Relaxed structures: P63/m Si3N4(10-10) on R-3m GeSb2Te4(0001)

3 cells of Si3N4(10-10) on 4 of GeSb2Te4(0001), with [1-210] along [10-10]; the film is strained by −2.2% and −2.9% in the plane and +1.9% along its normal. The learned potential PET-MAD placed the film on the substrate, for up to three pairs of terminations. DFT then relaxed up to 6 Å on each side of the interface, with the rest of the substrate held and the rest of the film rigid, and the same atoms of each slab alone.

The strained slab of P63/m Si3N4(10-10) alone (72 N and 54 Si atoms), relaxed in r2SCAN+rVV10:
126
Lattice="0 7.3783 0 -8.5197 0 0 0 0 32" pbc="T T F"
N -7.121 2.925 6.933
N -4.281 2.925 6.933
N -1.441 2.925 6.933
N -7.121 5.7 7.074
N -4.281 5.7 7.074
N -1.441 5.701 7.074
Si -5.701 2.276 7.504
Si -2.861 2.276 7.504
Si -0.021 2.276 7.504
N -5.701 0.664 7.826
N -2.861 0.664 7.826
N -0.021 0.664 7.826
Si -7.121 4.374 7.969
Si -4.281 4.374 7.969
Si -1.441 4.374 7.969
Si -7.121 7.051 7.971
Si -4.281 7.051 7.971
Si -1.441 7.051 7.971
N -5.701 3.771 8.955
N -2.861 3.771 8.954
N -0.021 3.771 8.955
N -7.121 6.574 9.658
N -4.281 6.574 9.658
N -1.441 6.574 9.658
Si -5.701 6.504 10.576
Si -2.861 6.504 10.576
Si -0.021 6.504 10.576
Si -5.701 3.562 10.749
Si -2.861 3.562 10.749
Si -0.021 3.562 10.749
N -7.121 2.704 11.191
N -4.281 2.704 11.191
N -1.441 2.704 11.191
N -5.701 5.09 11.535
N -2.861 5.09 11.535
N -0.021 5.09 11.535
N -5.701 0.418 11.683
N -2.861 0.418 11.683
N -0.021 0.418 11.683
Si -7.121 1.232 12.121
Si -4.281 1.232 12.121
Si -1.441 1.232 12.121
Si -5.701 5.38 13.243
Si -2.861 5.38 13.243
Si -0.022 5.38 13.243
N -7.121 1.462 13.828
N -4.282 1.462 13.828
N -1.442 1.462 13.828
N -7.121 6.172 13.765
N -4.282 6.172 13.765
N -1.442 6.172 13.765
N -5.702 3.845 14.01
N -2.862 3.845 14.01
N -0.022 3.845 14.01
Si -7.121 3.035 14.5
Si -4.282 3.035 14.5
Si -1.442 3.035 14.5
Si -7.121 0.103 14.874
Si -4.281 0.103 14.874
Si -1.441 0.103 14.874
N -5.701 0.053 15.844
N -2.861 0.053 15.844
N -0.021 0.053 15.844
N -7.121 2.869 16.225
N -4.281 2.869 16.225
N -1.441 2.869 16.225
Si -5.701 2.819 17.194
Si -2.861 2.819 17.194
Si -0.021 2.819 17.194
Si -5.701 7.266 17.569
Si -2.861 7.266 17.569
Si -0.021 7.266 17.569
N -7.121 6.456 18.059
N -4.281 6.456 18.059
N -1.441 6.456 18.059
N -5.701 1.461 18.24
N -2.861 1.461 18.24
N -0.021 1.461 18.24
N -5.701 4.129 18.302
N -2.861 4.129 18.302
N -0.021 4.129 18.302
Si -7.121 4.921 18.826
Si -4.281 4.921 18.826
Si -1.441 4.921 18.826
Si -5.701 1.69 19.948
Si -2.861 1.69 19.948
Si -0.022 1.69 19.948
N -7.122 2.486 20.442
N -4.282 2.486 20.442
N -1.442 2.486 20.442
N -7.121 5.167 20.542
N -4.282 5.167 20.542
N -1.442 5.167 20.542
N -5.702 0.174 20.752
N -2.862 0.174 20.752
N -0.022 0.174 20.752
Si -7.122 6.737 21.228
Si -4.282 6.737 21.228
Si -1.442 6.737 21.228
Si -7.122 3.781 21.55
Si -4.282 3.781 21.55
Si -1.442 3.781 21.55
N -5.702 3.695 22.507
N -2.862 3.695 22.507
N -0.022 3.695 22.507
N -7.121 6.609 22.974
N -4.281 6.609 22.974
N -1.441 6.609 22.974
Si -5.701 6.282 23.942
Si -2.861 6.282 23.942
Si -0.021 6.282 23.942
Si -5.701 3.637 24.248
Si -2.861 3.637 24.248
Si -0.022 3.637 24.248
N -7.121 2.716 24.665
N -4.281 2.716 24.665
N -1.442 2.716 24.665
Si -7.124 1.135 24.95
Si -4.284 1.135 24.95
Si -1.444 1.135 24.95
N -5.697 5.064 25.003
N -2.857 5.064 25.003
N -0.017 5.064 25.003
N -5.704 0.331 25.055
N -2.864 0.331 25.055
N -0.024 0.331 25.055
